Relaxed structures from a DFT study of NF3 adsorbed on bare cubic TaN(100), distorted

They can include metastable forms and reference structures, such as a clean host or a free molecule. Learned potentials proposed many of the starting structures, and made any amorphous part.

A slab (F3N49Ta48), relaxed in r2SCAN+rVV10 with the first 32 atoms held:
100
Lattice="12.4087 0 0 0 12.4087 0 0 0 22" pbc="T T F"
N 0 0 5
N 3.102 0 5
N 6.204 0 5
N 9.306 0 5
Ta 1.551 1.551 5
Ta 4.653 1.551 5
Ta 7.755 1.551 5
Ta 10.858 1.551 5
N 0 3.102 5
N 3.102 3.102 5
N 6.204 3.102 5
N 9.306 3.102 5
Ta 1.551 4.653 5
Ta 4.653 4.653 5
Ta 7.755 4.653 5
Ta 10.858 4.653 5
N 0 6.204 5
N 3.102 6.204 5
N 6.204 6.204 5
N 9.306 6.204 5
Ta 1.551 7.755 5
Ta 4.653 7.755 5
Ta 7.755 7.755 5
Ta 10.858 7.755 5
N 0 9.306 5
N 3.102 9.306 5
N 6.204 9.306 5
N 9.306 9.306 5
Ta 1.551 10.858 5
Ta 4.653 10.858 5
Ta 7.755 10.858 5
Ta 10.858 10.858 5
N 4.626 1.346 7.109
N 10.848 1.386 7.122
N 1.621 1.725 7.102
N 7.825 1.724 7.118
Ta 3.31 3.101 7.146
Ta 9.485 3.128 7.108
N 1.585 4.488 7.11
N 4.598 4.841 7.102
N 10.871 4.846 7.143
Ta 9.136 6.193 7.113
N 4.581 7.607 7.103
N 10.798 7.577 7.136
N 7.753 7.924 7.125
N 1.594 7.985 7.087
Ta 9.468 9.334 7.13
Ta 12.204 9.285 7.11
Ta 3.282 9.367 7.149
N 1.497 10.655 7.06
N 7.725 10.686 7.114
N 4.704 11.079 7.097
Ta 9.185 12.355 7.122
Ta 0.155 0.003 7.172
Ta 6.078 3.093 7.186
Ta 12.325 3.11 7.222
N 7.763 4.469 7.153
Ta 0.117 6.244 7.237
Ta 2.889 6.224 7.164
Ta 6.287 6.201 7.208
Ta 6.051 9.318 7.206
N 10.892 11.001 7.206
Ta 2.934 12.375 7.178
Ta 6.373 0.004 7.263
Ta 1.578 10.929 9.15
Ta 7.659 1.46 9.207
Ta 1.452 1.649 9.205
Ta 4.706 1.566 9.198
Ta 10.995 1.664 9.22
Ta 10.973 4.537 9.244
Ta 1.447 4.577 9.23
Ta 4.754 4.728 9.222
Ta 7.608 4.743 9.249
Ta 7.604 7.615 9.228
Ta 1.456 7.694 9.175
Ta 4.752 7.658 9.213
Ta 4.712 10.841 9.195
N 9.332 0.025 9.325
N 9.273 6.173 9.336
N 9.285 9.308 9.273
N 0.005 0.003 9.433
N 3.137 3.122 9.412
N 9.317 3.095 9.351
N 3.064 6.182 9.418
Ta 10.925 7.781 9.383
N 3.122 9.286 9.396
N 0.036 9.356 9.354
Ta 7.679 10.93 9.4
N 3.085 0.048 9.451
N 6.205 9.278 9.496
N 6.091 0.031 9.629
N 6.232 3.095 9.576
N 12.392 6.141 9.562
Ta 10.863 10.847 9.764
N 0.025 3.105 9.909
N 6.167 6.191 9.931
F 10.813 7.745 11.277
F 7.746 10.92 11.302
N 10.819 10.829 11.521
F 10.727 10.746 12.843

A slab (F3N49Ta48), relaxed in r2SCAN+rVV10 with the first 32 atoms held:
100
Lattice="12.4087 0 0 0 12.4087 0 0 0 22" pbc="T T F"
N 0 0 5
N 3.102 0 5
N 6.204 0 5
N 9.306 0 5
Ta 1.551 1.551 5
Ta 4.653 1.551 5
Ta 7.755 1.551 5
Ta 10.858 1.551 5
N 0 3.102 5
N 3.102 3.102 5
N 6.204 3.102 5
N 9.306 3.102 5
Ta 1.551 4.653 5
Ta 4.653 4.653 5
Ta 7.755 4.653 5
Ta 10.858 4.653 5
N 0 6.204 5
N 3.102 6.204 5
N 6.204 6.204 5
N 9.306 6.204 5
Ta 1.551 7.755 5
Ta 4.653 7.755 5
Ta 7.755 7.755 5
Ta 10.858 7.755 5
N 0 9.306 5
N 3.102 9.306 5
N 6.204 9.306 5
N 9.306 9.306 5
Ta 1.551 10.858 5
Ta 4.653 10.858 5
Ta 7.755 10.858 5
Ta 10.858 10.858 5
N 4.625 1.347 7.108
N 10.848 1.386 7.122
N 1.618 1.726 7.102
N 7.824 1.724 7.118
Ta 3.309 3.102 7.146
Ta 9.485 3.127 7.108
N 1.585 4.487 7.11
N 4.598 4.841 7.103
N 10.869 4.846 7.143
Ta 9.134 6.194 7.114
N 4.582 7.606 7.104
N 10.798 7.577 7.135
N 7.752 7.925 7.125
N 1.593 7.984 7.086
Ta 9.468 9.335 7.129
Ta 12.204 9.286 7.111
Ta 3.283 9.365 7.149
N 1.499 10.655 7.059
N 7.725 10.687 7.114
N 4.701 11.08 7.097
Ta 9.184 12.356 7.123
Ta 0.154 0.003 7.172
Ta 6.078 3.093 7.187
Ta 12.323 3.11 7.223
N 7.763 4.469 7.152
Ta 0.117 6.244 7.237
Ta 2.888 6.223 7.164
Ta 6.287 6.2 7.208
Ta 6.05 9.318 7.205
N 10.891 11.001 7.207
Ta 2.932 12.377 7.176
Ta 6.372 0.005 7.263
Ta 1.577 10.929 9.15
Ta 7.657 1.459 9.207
Ta 1.453 1.648 9.204
Ta 4.705 1.565 9.197
Ta 10.994 1.664 9.22
Ta 10.972 4.539 9.243
Ta 1.448 4.578 9.229
Ta 4.754 4.727 9.223
Ta 7.609 4.742 9.248
Ta 7.605 7.615 9.229
Ta 1.458 7.694 9.175
Ta 4.751 7.658 9.213
Ta 4.713 10.841 9.195
N 9.331 0.026 9.325
N 9.273 6.173 9.337
N 9.285 9.307 9.272
N 0.005 0.005 9.434
N 3.137 3.121 9.413
N 9.317 3.097 9.351
N 3.064 6.182 9.419
Ta 10.924 7.783 9.383
N 3.123 9.286 9.395
N 0.036 9.356 9.355
Ta 7.681 10.929 9.4
N 3.085 0.047 9.45
N 6.205 9.277 9.496
N 6.091 0.03 9.629
N 6.232 3.094 9.576
N 12.392 6.142 9.562
Ta 10.863 10.849 9.764
N 0.026 3.105 9.904
N 6.167 6.19 9.929
F 10.812 7.746 11.277
F 7.746 10.918 11.301
N 10.822 10.834 11.521
F 10.741 10.765 12.845

A slab (F3N49Ta48), relaxed in r2SCAN+rVV10 with the first 32 atoms held:
100
Lattice="12.4087 0 0 0 12.4087 0 0 0 22" pbc="T T F"
N 0 0 5
N 3.102 0 5
N 6.204 0 5
N 9.306 0 5
Ta 1.551 1.551 5
Ta 4.653 1.551 5
Ta 7.755 1.551 5
Ta 10.858 1.551 5
N 0 3.102 5
N 3.102 3.102 5
N 6.204 3.102 5
N 9.306 3.102 5
Ta 1.551 4.653 5
Ta 4.653 4.653 5
Ta 7.755 4.653 5
Ta 10.858 4.653 5
N 0 6.204 5
N 3.102 6.204 5
N 6.204 6.204 5
N 9.306 6.204 5
Ta 1.551 7.755 5
Ta 4.653 7.755 5
Ta 7.755 7.755 5
Ta 10.858 7.755 5
N 0 9.306 5
N 3.102 9.306 5
N 6.204 9.306 5
N 9.306 9.306 5
Ta 1.551 10.858 5
Ta 4.653 10.858 5
Ta 7.755 10.858 5
Ta 10.858 10.858 5
Ta 6.369 0.022 7.118
Ta 9.134 0.002 7.136
N 4.606 1.34 7.103
N 10.895 1.359 7.123
N 1.627 1.709 7.103
Ta 9.506 3.059 7.121
N 7.818 4.435 7.086
N 1.673 4.479 7.098
N 4.633 4.85 7.092
N 10.791 4.821 7.133
Ta 0.158 6.136 7.149
Ta 9.108 6.213 7.147
N 10.869 7.512 7.079
N 4.709 7.585 7.14
N 1.421 7.917 7.104
N 7.69 7.938 7.113
Ta 6.051 9.336 7.116
N 1.439 10.643 7.091
N 7.746 10.738 7.098
N 4.657 11.033 7.132
N 10.836 11.042 7.116
Ta 0.177 0.005 7.166
N 7.783 1.725 7.158
Ta 3.306 3.097 7.21
Ta 6.103 3.078 7.237
Ta 12.345 3.106 7.187
Ta 6.38 6.179 7.168
Ta 2.945 6.251 7.151
Ta 3.158 9.299 7.196
Ta 9.416 9.297 7.206
Ta 12.146 9.301 7.176
Ta 2.918 12.358 7.159
Ta 4.724 1.643 9.203
Ta 1.458 1.66 9.221
Ta 11.005 1.68 9.217
Ta 1.457 4.554 9.211
Ta 4.671 4.595 9.198
Ta 11.012 4.551 9.227
Ta 7.684 4.694 9.171
Ta 1.642 7.847 9.21
Ta 10.728 7.822 9.168
Ta 4.492 7.87 9.223
Ta 4.487 10.745 9.232
Ta 1.632 10.77 9.205
N 6.16 0.019 9.31
N 9.308 0.054 9.304
N 6.129 9.294 9.348
N 3.1 0.042 9.408
Ta 7.702 1.635 9.421
N 9.357 3.126 9.36
N 9.351 6.117 9.376
N 3.085 6.164 9.425
N 12.407 6.242 9.393
N 6.13 6.255 9.368
Ta 7.814 7.764 9.392
N 12.39 9.28 9.405
Ta 10.79 10.827 9.397
N 0.019 12.383 9.384
N 3.112 3.104 9.528
N 9.22 9.395 9.454
N 6.188 3.189 9.632
N 0.029 3.115 9.942
N 3.045 9.31 9.928
Ta 7.627 10.88 9.924
F 7.814 1.668 11.297
F 7.783 7.594 11.269
F 10.906 10.867 11.279
N 7.464 10.897 11.62

A slab (F3N49Ta48), relaxed in r2SCAN+rVV10 with the first 32 atoms held:
100
Lattice="12.4087 0 0 0 12.4087 0 0 0 22" pbc="T T F"
N 0 0 5
N 3.102 0 5
N 6.204 0 5
N 9.306 0 5
Ta 1.551 1.551 5
Ta 4.653 1.551 5
Ta 7.755 1.551 5
Ta 10.858 1.551 5
N 0 3.102 5
N 3.102 3.102 5
N 6.204 3.102 5
N 9.306 3.102 5
Ta 1.551 4.653 5
Ta 4.653 4.653 5
Ta 7.755 4.653 5
Ta 10.858 4.653 5
N 0 6.204 5
N 3.102 6.204 5
N 6.204 6.204 5
N 9.306 6.204 5
Ta 1.551 7.755 5
Ta 4.653 7.755 5
Ta 7.755 7.755 5
Ta 10.858 7.755 5
N 0 9.306 5
N 3.102 9.306 5
N 6.204 9.306 5
N 9.306 9.306 5
Ta 1.551 10.858 5
Ta 4.653 10.858 5
Ta 7.755 10.858 5
Ta 10.858 10.858 5
Ta 9.136 0.009 7.127
N 4.635 1.354 7.09
N 10.836 1.393 7.137
N 1.625 1.704 7.112
N 7.774 1.755 7.089
Ta 3.297 3.109 7.134
Ta 9.472 3.143 7.113
N 1.599 4.481 7.105
N 7.736 4.481 7.141
N 10.888 4.832 7.146
N 4.637 4.856 7.126
Ta 9.153 6.176 7.121
N 4.624 7.555 7.092
N 10.84 7.581 7.132
N 7.801 7.897 7.14
N 1.579 7.956 7.1
Ta 3.321 9.315 7.125
Ta 9.467 9.313 7.116
N 1.581 10.665 7.097
N 7.757 10.683 7.106
N 10.841 11.052 7.129
Ta 2.947 12.37 7.142
Ta 0.145 0.008 7.208
Ta 6.061 3.107 7.229
Ta 12.342 3.095 7.222
Ta 0.149 6.212 7.203
Ta 2.892 6.215 7.152
Ta 6.065 9.282 7.152
Ta 12.306 9.313 7.222
N 4.68 10.996 7.212
Ta 6.354 12.388 7.208
Ta 6.335 6.224 7.288
Ta 7.694 1.508 9.169
Ta 1.43 1.635 9.231
Ta 4.739 1.622 9.186
Ta 10.988 1.654 9.234
Ta 10.997 4.538 9.245
Ta 1.446 4.571 9.226
Ta 4.728 4.64 9.22
Ta 7.665 4.741 9.235
Ta 1.451 7.78 9.204
Ta 4.766 7.758 9.184
Ta 10.986 7.85 9.224
Ta 1.454 10.836 9.194
Ta 10.979 10.77 9.221
N 3.069 0.004 9.32
N 9.354 0.028 9.318
N 9.341 6.191 9.324
N 3.126 9.304 9.311
N 9.34 9.308 9.326
N 3.129 3.106 9.437
N 9.319 3.109 9.37
N 3.071 6.203 9.356
Ta 7.691 7.659 9.406
N 6.209 9.358 9.369
Ta 7.712 10.946 9.376
N 6.126 0.013 9.479
N 12.383 0.01 9.568
N 6.259 3.116 9.629
N 12.385 6.194 9.57
N 6.103 6.165 9.7
N 0.052 9.31 9.8
Ta 4.624 10.895 9.813
N 0.024 3.101 9.937
F 7.801 7.734 11.301
F 7.848 10.974 11.268
N 4.547 10.851 11.573
F 4.523 10.821 12.905

A slab (F3N49Ta48), relaxed in r2SCAN+rVV10 with the first 32 atoms held:
100
Lattice="12.4087 0 0 0 12.4087 0 0 0 22" pbc="T T F"
N 0 0 5
N 3.102 0 5
N 6.204 0 5
N 9.306 0 5
Ta 1.551 1.551 5
Ta 4.653 1.551 5
Ta 7.755 1.551 5
Ta 10.858 1.551 5
N 0 3.102 5
N 3.102 3.102 5
N 6.204 3.102 5
N 9.306 3.102 5
Ta 1.551 4.653 5
Ta 4.653 4.653 5
Ta 7.755 4.653 5
Ta 10.858 4.653 5
N 0 6.204 5
N 3.102 6.204 5
N 6.204 6.204 5
N 9.306 6.204 5
Ta 1.551 7.755 5
Ta 4.653 7.755 5
Ta 7.755 7.755 5
Ta 10.858 7.755 5
N 0 9.306 5
N 3.102 9.306 5
N 6.204 9.306 5
N 9.306 9.306 5
Ta 1.551 10.858 5
Ta 4.653 10.858 5
Ta 7.755 10.858 5
Ta 10.858 10.858 5
N 4.639 1.351 7.1
N 10.852 1.392 7.146
N 1.6 1.736 7.109
N 7.77 1.726 7.131
Ta 3.316 3.098 7.144
Ta 9.463 3.118 7.117
N 1.606 4.48 7.107
N 4.6 4.842 7.107
N 10.866 4.832 7.14
Ta 9.155 6.187 7.115
N 4.616 7.586 7.106
N 10.836 7.588 7.114
N 7.763 7.916 7.12
N 1.55 7.975 7.097
Ta 3.297 9.321 7.144
Ta 9.453 9.329 7.114
N 1.553 10.662 7.103
N 7.755 10.698 7.132
N 10.86 11.045 7.098
N 4.634 11.057 7.116
Ta 2.906 12.403 7.135
Ta 9.152 12.403 7.119
Ta 0.142 0.002 7.222
Ta 6.068 3.102 7.207
Ta 12.326 3.105 7.231
N 7.758 4.472 7.153
Ta 0.138 6.222 7.223
Ta 2.899 6.23 7.152
Ta 6.291 6.193 7.225
Ta 6.062 9.323 7.197
Ta 12.244 9.314 7.28
Ta 6.34 12.391 7.275
Ta 7.661 1.442 9.222
Ta 1.437 1.628 9.222
Ta 4.714 1.563 9.197
Ta 10.986 1.668 9.246
Ta 10.976 4.549 9.24
Ta 1.445 4.581 9.227
Ta 4.763 4.726 9.226
Ta 7.634 7.617 9.227
Ta 1.508 7.708 9.193
Ta 4.772 7.651 9.214
Ta 1.489 10.919 9.195
Ta 4.771 10.853 9.209
N 9.329 0.019 9.32
Ta 7.628 4.745 9.252
N 9.297 6.191 9.349
Ta 10.959 7.867 9.292
N 3.154 9.299 9.349
N 9.27 9.292 9.276
Ta 10.947 10.742 9.284
N 3.07 0.02 9.383
N 3.131 3.114 9.391
N 9.313 3.102 9.355
N 3.079 6.181 9.419
Ta 7.679 10.94 9.421
N 6.222 9.266 9.494
N 12.378 0.019 9.557
N 6.236 3.098 9.571
N 12.385 6.195 9.56
N 0.157 9.307 9.561
N 6.099 0.047 9.689
N 0.029 3.113 9.901
N 6.186 6.188 9.92
F 7.802 10.904 11.317
F 10.787 8.114 11.414
F 10.809 10.481 11.415
N 11.397 9.304 12.205

A slab (F3N49Ta48), relaxed in r2SCAN+rVV10 with the first 32 atoms held:
100
Lattice="12.4087 0 0 0 12.4087 0 0 0 22" pbc="T T F"
N 0 0 5
N 3.102 0 5
N 6.204 0 5
N 9.306 0 5
Ta 1.551 1.551 5
Ta 4.653 1.551 5
Ta 7.755 1.551 5
Ta 10.858 1.551 5
N 0 3.102 5
N 3.102 3.102 5
N 6.204 3.102 5
N 9.306 3.102 5
Ta 1.551 4.653 5
Ta 4.653 4.653 5
Ta 7.755 4.653 5
Ta 10.858 4.653 5
N 0 6.204 5
N 3.102 6.204 5
N 6.204 6.204 5
N 9.306 6.204 5
Ta 1.551 7.755 5
Ta 4.653 7.755 5
Ta 7.755 7.755 5
Ta 10.858 7.755 5
N 0 9.306 5
N 3.102 9.306 5
N 6.204 9.306 5
N 9.306 9.306 5
Ta 1.551 10.858 5
Ta 4.653 10.858 5
Ta 7.755 10.858 5
Ta 10.858 10.858 5
Ta 2.939 0.02 7.148
Ta 9.118 0.008 7.132
N 4.67 1.379 7.115
N 10.867 1.355 7.125
N 1.525 1.678 7.113
N 7.775 1.761 7.083
Ta 3.245 3.049 7.118
Ta 9.522 3.095 7.126
N 1.565 4.473 7.093
N 7.791 4.452 7.088
N 4.607 4.797 7.145
N 10.839 4.857 7.099
Ta 2.935 6.211 7.13
Ta 9.12 6.213 7.141
N 4.656 7.565 7.129
N 10.857 7.562 7.143
N 1.573 7.938 7.143
N 7.776 7.921 7.096
Ta 3.284 9.298 7.123
N 1.597 10.677 7.089
N 7.8 10.682 7.107
N 4.669 11.036 7.132
N 10.814 11.033 7.1
Ta 6.36 0.014 7.204
Ta 12.256 3.081 7.175
Ta 0.133 6.208 7.244
Ta 6.335 6.169 7.195
Ta 6.108 9.308 7.218
Ta 9.49 9.284 7.162
Ta 12.305 9.304 7.236
Ta 0.162 12.403 7.154
Ta 6.048 3.111 7.268
Ta 7.677 1.511 9.176
Ta 10.931 4.637 9.175
Ta 1.447 4.73 9.189
Ta 7.684 4.684 9.179
Ta 1.444 7.743 9.241
Ta 7.657 7.838 9.21
Ta 10.937 7.79 9.244
Ta 4.762 7.86 9.235
Ta 4.765 10.747 9.231
Ta 1.457 10.828 9.185
Ta 7.653 10.75 9.214
Ta 10.918 10.752 9.197
N 3.091 3.109 9.315
N 9.307 3.127 9.323
N 3.075 6.221 9.337
N 3.122 12.363 9.29
N 9.279 12.37 9.315
Ta 4.729 1.623 9.42
Ta 10.904 1.59 9.392
N 0.038 3.086 9.446
Ta 4.722 4.557 9.422
N 9.285 6.215 9.377
N 3.104 9.295 9.412
N 12.381 12.406 9.388
N 6.192 6.239 9.5
N 9.324 9.286 9.476
N 6.2 12.358 9.491
N 6.336 3.107 9.597
N 12.353 6.218 9.684
N 0.02 9.298 9.753
Ta 1.57 1.537 9.925
N 6.219 9.292 9.891
F 4.733 1.559 11.296
F 10.681 1.573 11.264
F 4.606 4.638 11.304
N 1.597 1.487 11.629

A slab (F3N49Ta48), relaxed in r2SCAN+rVV10 with the first 32 atoms held:
100
Lattice="12.4087 0 0 0 12.4087 0 0 0 22" pbc="T T F"
N 0 0 5
N 3.102 0 5
N 6.204 0 5
N 9.306 0 5
Ta 1.551 1.551 5
Ta 4.653 1.551 5
Ta 7.755 1.551 5
Ta 10.858 1.551 5
N 0 3.102 5
N 3.102 3.102 5
N 6.204 3.102 5
N 9.306 3.102 5
Ta 1.551 4.653 5
Ta 4.653 4.653 5
Ta 7.755 4.653 5
Ta 10.858 4.653 5
N 0 6.204 5
N 3.102 6.204 5
N 6.204 6.204 5
N 9.306 6.204 5
Ta 1.551 7.755 5
Ta 4.653 7.755 5
Ta 7.755 7.755 5
Ta 10.858 7.755 5
N 0 9.306 5
N 3.102 9.306 5
N 6.204 9.306 5
N 9.306 9.306 5
Ta 1.551 10.858 5
Ta 4.653 10.858 5
Ta 7.755 10.858 5
Ta 10.858 10.858 5
Ta 9.172 0.049 7.121
N 4.6 1.358 7.106
N 1.611 1.728 7.104
N 7.714 1.712 7.145
Ta 9.451 3.022 7.109
N 1.654 4.471 7.094
N 7.794 4.467 7.09
N 10.784 4.791 7.135
N 4.662 4.858 7.094
Ta 2.953 6.236 7.144
N 10.9 7.524 7.112
N 1.535 7.914 7.125
N 7.69 7.97 7.07
Ta 9.455 9.249 7.14
Ta 3.282 9.277 7.124
Ta 6.027 9.365 7.124
N 1.531 10.633 7.084
N 7.83 10.71 7.134
N 4.555 11.044 7.105
N 10.825 11.002 7.115
N 10.902 1.363 7.153
Ta 3.345 3.114 7.151
Ta 6.046 3.111 7.206
Ta 12.346 3.1 7.207
Ta 0.171 6.163 7.188
Ta 6.337 6.212 7.21
Ta 9.153 6.243 7.159
N 4.691 7.631 7.204
Ta 0.143 12.39 7.213
Ta 2.877 12.38 7.169
Ta 6.273 12.404 7.226
Ta 12.279 9.264 7.26
Ta 7.641 1.425 9.244
Ta 4.77 1.47 9.232
Ta 1.434 1.627 9.226
Ta 10.994 1.658 9.248
Ta 10.972 4.535 9.226
Ta 1.419 4.572 9.21
Ta 7.669 4.701 9.171
Ta 7.791 7.667 9.163
Ta 10.939 7.825 9.211
Ta 10.918 10.777 9.209
Ta 1.481 10.915 9.189
Ta 4.777 10.967 9.209
Ta 7.628 10.977 9.222
N 3.108 3.077 9.336
N 3.088 6.201 9.305
N 3.124 9.329 9.277
N 3.067 0.021 9.418
N 9.314 3.084 9.356
Ta 4.73 4.649 9.374
N 9.33 6.159 9.42
Ta 1.458 7.765 9.401
N 6.22 9.308 9.365
N 9.287 9.32 9.413
N 9.307 12.399 9.372
N 6.277 3.055 9.518
N 12.348 6.175 9.501
N 6.197 6.263 9.472
N 0.019 9.357 9.627
N 12.356 12.407 9.589
Ta 4.67 7.772 9.78
N 6.195 -0.001 9.948
N 0.022 3.104 9.921
F 4.645 4.579 11.275
F 1.556 7.72 11.298
N 4.606 7.823 11.535
F 4.517 7.843 12.86

A slab (F3N49Ta48), relaxed in r2SCAN+rVV10 with the first 32 atoms held:
100
Lattice="12.4087 0 0 0 12.4087 0 0 0 22" pbc="T T F"
N 0 0 5
N 3.102 0 5
N 6.204 0 5
N 9.306 0 5
Ta 1.551 1.551 5
Ta 4.653 1.551 5
Ta 7.755 1.551 5
Ta 10.858 1.551 5
N 0 3.102 5
N 3.102 3.102 5
N 6.204 3.102 5
N 9.306 3.102 5
Ta 1.551 4.653 5
Ta 4.653 4.653 5
Ta 7.755 4.653 5
Ta 10.858 4.653 5
N 0 6.204 5
N 3.102 6.204 5
N 6.204 6.204 5
N 9.306 6.204 5
Ta 1.551 7.755 5
Ta 4.653 7.755 5
Ta 7.755 7.755 5
Ta 10.858 7.755 5
N 0 9.306 5
N 3.102 9.306 5
N 6.204 9.306 5
N 9.306 9.306 5
Ta 1.551 10.858 5
Ta 4.653 10.858 5
Ta 7.755 10.858 5
Ta 10.858 10.858 5
Ta 9.159 0.038 7.142
N 4.655 1.338 7.142
N 10.872 1.394 7.144
N 1.615 1.728 7.128
N 7.749 1.723 7.144
Ta 3.316 3.086 7.132
Ta 9.468 3.078 7.139
N 1.678 4.503 7.093
N 7.756 4.46 7.099
N 10.831 4.814 7.101
N 4.659 4.851 7.105
Ta 9.116 6.196 7.124
N 10.851 7.53 7.069
N 4.7 7.636 7.128
N 7.772 7.95 7.117
Ta 3.3 9.271 7.108
Ta 9.491 9.298 7.139
N 1.538 10.664 7.076
N 7.819 10.698 7.079
N 4.619 11.033 7.126
N 10.851 11.046 7.122
Ta 0.141 0.015 7.228
Ta 6.074 3.09 7.231
Ta 12.36 3.115 7.201
Ta 0.172 6.169 7.158
Ta 2.975 6.281 7.178
Ta 6.357 6.262 7.157
N 1.531 7.928 7.179
Ta 6.058 9.318 7.194
Ta 12.268 9.29 7.219
Ta 2.924 12.4 7.152
Ta 6.319 12.388 7.261
Ta 7.686 1.508 9.245
Ta 4.732 1.599 9.242
Ta 1.442 1.667 9.247
Ta 7.783 4.549 9.162
Ta 1.459 4.583 9.201
Ta 4.835 4.602 9.193
Ta 10.98 4.573 9.203
Ta 10.847 7.876 9.17
N 3.055 9.38 9.193
Ta 10.932 10.913 9.21
Ta 1.519 11.044 9.173
Ta 7.806 10.981 9.169
Ta 10.994 1.678 9.258
N 3.159 6.247 9.329
N 9.326 6.166 9.305
N 6.369 9.3 9.331
Ta 4.848 10.719 9.287
N 3.091 0.066 9.382
N 9.363 0.079 9.442
N 3.153 3.137 9.418
N 6.289 6.137 9.389
Ta 7.638 7.672 9.386
Ta 1.225 7.814 9.396
N 9.337 9.402 9.383
N 9.35 3.073 9.469
N 12.332 6.177 9.479
N 12.383 9.457 9.568
N 12.39 0.071 9.656
N 6.271 3.072 9.705
N 6.168 12.379 9.654
N 0.027 3.155 9.93
Ta 3.703 7.886 10.613
N 2.021 7.89 11.246
F 4.553 9.81 11.197
F 7.83 7.675 11.271
F 4.777 7.093 11.954

A slab (F3N49Ta48), relaxed in r2SCAN+rVV10 with the first 32 atoms held:
100
Lattice="12.4087 0 0 0 12.4087 0 0 0 22" pbc="T T F"
N 0 0 5
N 3.102 0 5
N 6.204 0 5
N 9.306 0 5
Ta 1.551 1.551 5
Ta 4.653 1.551 5
Ta 7.755 1.551 5
Ta 10.858 1.551 5
N 0 3.102 5
N 3.102 3.102 5
N 6.204 3.102 5
N 9.306 3.102 5
Ta 1.551 4.653 5
Ta 4.653 4.653 5
Ta 7.755 4.653 5
Ta 10.858 4.653 5
N 0 6.204 5
N 3.102 6.204 5
N 6.204 6.204 5
N 9.306 6.204 5
Ta 1.551 7.755 5
Ta 4.653 7.755 5
Ta 7.755 7.755 5
Ta 10.858 7.755 5
N 0 9.306 5
N 3.102 9.306 5
N 6.204 9.306 5
N 9.306 9.306 5
Ta 1.551 10.858 5
Ta 4.653 10.858 5
Ta 7.755 10.858 5
Ta 10.858 10.858 5
N 4.772 1.341 7.086
N 10.878 1.35 7.065
N 7.768 1.607 7.145
N 1.451 1.654 7.081
Ta 9.479 3.071 7.109
N 7.823 4.488 7.098
N 1.643 4.595 7.136
N 4.637 4.767 7.124
N 10.753 4.798 7.116
N 1.401 7.826 7.069
N 4.891 7.759 7.116
N 10.821 7.807 7.081
N 7.714 7.911 7.092
Ta 3.155 9.051 7.108
Ta 12.321 9.487 7.137
N 1.7 10.705 7.059
N 4.552 10.854 7.126
Ta 3.018 0.079 7.169
Ta 3.215 3.033 7.155
Ta 12.292 3.146 7.196
Ta 0.029 6.163 7.222
Ta 3.114 6.331 7.161
Ta 9.178 6.253 7.154
Ta 6.342 9.518 7.189
Ta 9.198 9.5 7.19
Ta 0.023 12.244 7.182
Ta 6.366 12.257 7.169
Ta 9.166 12.255 7.189
Ta 6.142 3.087 7.251
Ta 6.333 6.208 7.255
N 10.776 10.924 7.264
N 7.777 10.865 8.141
Ta 11.01 1.712 9.15
Ta 1.649 1.678 9.17
Ta 4.658 1.746 9.195
Ta 4.727 4.641 9.24
Ta 7.688 4.602 9.216
Ta 7.791 7.523 9.193
Ta 1.504 7.608 9.203
Ta 11.075 7.627 9.202
Ta 4.159 10.878 9.215
Ta 1.341 10.989 9.182
N 9.419 0.276 9.293
N 9.399 3.184 9.347
Ta 1.468 4.783 9.264
Ta 11.027 4.777 9.257
N 9.427 9.04 9.294
N 0.112 9.242 9.299
N 3.065 9.157 9.319
N 0.061 0.197 9.377
N 6.125 0.239 9.389
Ta 7.735 1.746 9.401
Ta 4.64 7.607 9.387
N 6.148 9.07 9.358
N 3.048 0.166 9.534
N 3.086 3.231 9.517
N 3.111 6.103 9.485
N 9.356 6.137 9.459
N 0.09 3.176 9.594
N 6.229 6.138 9.637
N 6.141 3.166 9.717
N 0.049 6.217 10.003
Ta 6.817 10.864 9.95
Ta 9.705 10.86 10.175
F 7.863 1.638 11.297
F 4.557 7.733 11.295
N 8.224 10.827 11.258
F 11.098 10.853 11.433
